Relaxed surfaces of Co3InN (Pm-3m)

Miller indices refer to the conventional cell with roughly a = 3.8 Å. A slab's termination, or an adsorbate's site, needn't be the most stable one. Unless it was free, the lattice is the bulk crystal's, which may come from another functional.

A (100) slab (9 Co, 3 In and 3 N atoms, net moment 11.1 μB), relaxed in r2SCAN with the first 5 atoms held:
15
Lattice="3.821 0 0 0 3.821 0 0 0 23.8926" pbc="T T F"
In 0 0 10.991
Co 1.911 1.911 10.991
Co 1.911 0 12.902
Co 0 1.911 12.902
N 1.911 1.911 12.902
In 0 0 6.918
Co 1.911 1.911 7.278
Co 1.911 0 9.07
Co 0 1.911 9.07
N 1.911 1.911 9.097
In 0 0 14.822
Co 1.911 1.911 14.824
Co 1.911 0 16.663
Co 0 1.911 16.663
N 1.911 1.911 16.761

A (111) slab (30 Co, 10 In and 10 N atoms, net moment 41.1 μB), relaxed in r2SCAN:
50
Lattice="5.4038 0 0 0 9.3596 0 0 0 25.3704" pbc="T T F"
N 0 0.006 7.303
In 0 3.156 7.965
In 2.702 7.773 8.003
Co 1.303 0.765 8.285
Co 4.101 0.765 8.285
Co 0 7.868 8.297
Co 2.702 3.189 8.383
Co 1.435 5.408 8.382
Co 3.969 5.408 8.382
N 2.702 1.527 9.348
N 0 6.258 9.331
In 0 0.001 10.502
Co 1.345 2.346 10.471
Co 4.059 2.346 10.471
Co 0 4.68 10.484
Co 1.36 7.018 10.469
Co 4.044 7.018 10.469
Co 2.702 9.348 10.459
In 2.702 4.674 10.564
N 0 3.126 11.543
N 2.702 7.796 11.546
Co 0 1.56 12.685
In 2.702 1.56 12.685
Co 1.345 3.894 12.698
Co 4.059 3.894 12.698
In 0 6.24 12.685
Co 2.702 6.24 12.685
Co 1.345 8.585 12.672
Co 4.059 8.585 12.672
N 2.702 4.683 13.824
N 0 9.354 13.827
In 2.702 7.805 14.807
Co 1.345 0.774 14.9
Co 4.059 0.774 14.9
In 0 3.118 14.868
Co 2.702 3.132 14.911
Co 1.36 5.462 14.902
Co 4.044 5.462 14.902
Co 0 7.8 14.886
N 2.702 1.592 16.022
N 0 6.221 16.039
Co 1.435 7.072 16.989
Co 3.969 7.072 16.989
Co 2.702 9.29 16.987
Co 1.303 2.355 17.086
Co 4.101 2.355 17.086
Co 0 4.611 17.073
In 2.702 4.706 17.367
In 0 9.324 17.405
N 0 3.114 18.068

A (211) slab (21 Co, 7 In and 7 N atoms, net moment 26.7 μB), relaxed in r2SCAN with the first 12 atoms held:
35
Lattice="5.4038 0 0 0 6.6182 0 0 0 25.2595" pbc="T T F"
Co 1.351 2.206 11.07
Co 4.053 2.206 11.07
N 0 1.103 11.85
In 0 4.412 11.85
Co 2.702 4.412 11.85
Co 1.351 0 12.63
Co 4.053 0 12.63
Co 0 2.206 13.41
In 2.702 2.206 13.41
N 2.702 5.515 13.41
Co 1.351 4.412 14.19
Co 4.053 4.412 14.19
In 2.702 4.338 6.934
Co 0 4.578 7.189
Co 1.457 6.584 8.082
Co 3.947 6.584 8.082
In 0 2.202 8.403
Co 2.702 2.104 8.791
N 0 5.543 8.755
Co 1.347 4.353 9.501
Co 4.056 4.353 9.501
Co 0 0.036 10.307
N 2.702 3.29 10.267
In 2.702 6.589 10.358
In 0 0.039 14.901
Co 2.702 0.036 14.926
N 0 3.295 15.029
Co 1.41 2.223 15.756
Co 3.994 2.223 15.756
Co 0 4.535 16.499
N 2.702 1.085 16.562
In 2.702 4.334 16.734
Co 1.342 6.544 17.122
Co 4.062 6.544 17.122
N 0 5.708 17.904

A (310) slab (54 Co, 18 In and 18 N atoms, net moment 70.4 μB), relaxed in r2SCAN:
90
Lattice="7.6421 0 0 0 12.0832 0 0 0 25.2149" pbc="T T F"
In 0.356 4.7 7.448
In 3.465 4.7 7.448
Co 5.732 5.844 7.531
Co 1.911 0.576 7.603
N 5.732 10.701 7.783
N 1.911 10.752 7.753
Co 3.856 10.855 7.866
Co 7.607 10.855 7.866
Co 5.732 3.618 8.413
Co 1.911 9.01 8.424
Co 1.911 2.88 8.484
Co 5.732 9.01 8.457
In 4.116 1.427 8.555
In 7.347 1.427 8.555
N 5.732 7.169 8.867
Co 0.014 7.146 9.006
Co 3.807 7.146 9.006
N 1.911 7.209 8.957
Co 5.732 11.481 9.492
Co 1.911 5.43 9.635
Co 1.911 11.425 9.574
Co 5.732 5.519 9.858
Co 0.01 3.625 10.218
N 1.911 3.62 10.216
Co 3.811 3.625 10.218
In 0.002 9.608 10.184
In 3.819 9.608 10.184
N 5.732 3.703 10.268
Co 5.732 1.831 10.716
Co 1.911 1.802 10.766
Co 1.911 7.837 10.798
Co 5.732 7.863 10.789
N 1.911 0.002 11.319
Co 3.833 0.003 11.335
N 5.732 0.033 11.313
Co 7.63 0.003 11.335
In 0.032 6.038 11.457
In 3.789 6.038 11.457
Co 1.911 10.268 11.992
Co 5.732 10.279 11.954
Co 1.911 4.207 12.06
Co 5.732 4.207 12.095
In 0 2.417 12.607
In 3.821 2.417 12.607
Co 0 8.458 12.607
N 1.911 8.454 12.614
Co 3.821 8.458 12.607
N 5.732 8.462 12.601
Co 1.911 0.626 13.119
Co 5.732 0.626 13.155
Co 5.732 6.648 13.223
Co 1.911 6.637 13.261
In 3.853 10.878 13.758
In 7.61 10.878 13.758
Co 0.012 4.83 13.88
N 1.911 4.801 13.902
Co 3.809 4.83 13.88
N 5.732 4.831 13.896
Co 5.732 3.031 14.449
Co 1.911 9.053 14.426
Co 5.732 9.079 14.416
Co 1.911 3.002 14.499
N 1.911 1.13 14.947
Co 3.831 1.208 14.997
N 5.732 1.213 14.999
Co 7.632 1.208 14.997
In 3.823 7.309 15.031
In 7.64 7.309 15.031
Co 1.911 11.397 15.357
Co 5.732 5.492 15.641
Co 5.732 11.487 15.58
Co 1.911 5.435 15.723
Co 3.836 9.77 16.209
Co 7.628 9.77 16.209
N 1.911 9.747 16.348
N 5.732 9.707 16.257
Co 5.732 1.953 16.731
In 0.295 3.406 16.66
In 3.526 3.406 16.66
Co 1.911 1.215 16.802
Co 1.911 7.907 16.758
Co 5.732 7.906 16.79
Co 0.035 6.061 17.349
Co 3.786 6.061 17.349
N 1.911 6.215 17.432
N 5.732 6.165 17.462
Co 5.732 4.257 17.612
Co 1.911 11.072 17.684
In 4.177 0.133 17.767
In 7.286 0.133 17.767
